Relaxed crystal structures

Ga2SeS (C2/c), relaxed in HSE06:
{"group": "C2/c", "cell": {"a": 10.509, "b": 10.601, "c": 15.078, "beta": 97.36}, "sites": [["Ga", "8f", 0.4232, 0.2239, 0.0967], ["Ga", "8f", 0.2698, 0.1199, 0.6204], ["Ga", "8f", 0.3933, 0.2055, 0.8388], ["Ga", "8f", 0.1399, 0.0472, 0.3428], ["Se", "4e", 0, 0.9113, 0.25], ["Se", "4e", 0, 0.4406, 0.25], ["S", "8f", 0.2309, 0.4042, 0.0703], ["Se", "8f", 0.2656, 0.1769, 0.2571], ["S", "8f", 0.4557, 0.3146, 0.5679]]}

Al2SiSe (Pna21), relaxed in HSE06:
{"group": "Pna2_1", "cell": {"a": 7.015, "b": 8.044, "c": 6.645}, "sites": [["Al", "4a", 0.0789, 0.1138, 0.364], ["Al", "4a", 0.0846, 0.6372, 0.3835], ["Si", "4a", 0.0909, 0.1229, -0.0006], ["Se", "4a", 0.081, 0.6262, -0.0002]]}

Al2SiSe (R32), relaxed in HSE06:
{"group": "R32", "cell": {"a": 9.828, "c": 12.521}, "sites": [["Al", "9d", 0.2313, 0, 0], ["Al", "9e", 0.7356, 0, 0.5], ["Si", "9d", 0.7389, 0, 0], ["Se", "9e", 0.2538, 0, 0.5]]}

Al2GeSe (Pna21), relaxed in HSE06:
{"group": "Pna2_1", "cell": {"a": 7.052, "b": 8.082, "c": 6.677}, "sites": [["Al", "4a", 0.0802, 0.1152, 0.367], ["Al", "4a", 0.0831, 0.6359, 0.3832], ["Ge", "4a", 0.0917, 0.1227, 0.0009], ["Se", "4a", 0.0806, 0.6262, 0.0011]]}

B2SeS (R3m), relaxed in HSE06:
{"group": "R3m", "cell": {"a": 3.147, "c": 23.966}, "sites": [["B", "3a", 0, 0, 0.0386], ["B", "3a", 0, 0, 0.968], ["S", "3a", 0, 0, 0.2676], ["Se", "3a", 0, 0, 0.7442]]}

B2SeS (R3m), relaxed in HSEsol:
{"group": "R3m", "cell": {"a": 3.129, "c": 21.911}, "sites": [["B", "3a", 0, 0, 0.0402], ["B", "3a", 0, 0, 0.9632], ["S", "3a", 0, 0, 0.2597], ["Se", "3a", 0, 0, 0.7493]]}

Al2SeS (R3m), relaxed in HSE06:
{"group": "R3m", "cell": {"a": 3.659, "c": 27.289}, "sites": [["Al", "3a", 0, 0, 0.049], ["Al", "3a", 0, 0, 0.9543], ["S", "3a", 0, 0, 0.2509], ["Se", "3a", 0, 0, 0.4258]]}

Ga2SiSe (Pna21), relaxed in HSE06:
{"group": "Pna2_1", "cell": {"a": 7.004, "b": 8.032, "c": 6.653}, "sites": [["Ga", "4a", 0.0757, 0.1109, 0.36], ["Ga", "4a", 0.087, 0.6392, 0.3873], ["Si", "4a", 0.0901, 0.1234, -0.0007], ["Se", "4a", 0.0827, 0.6266, 0.0006]]}
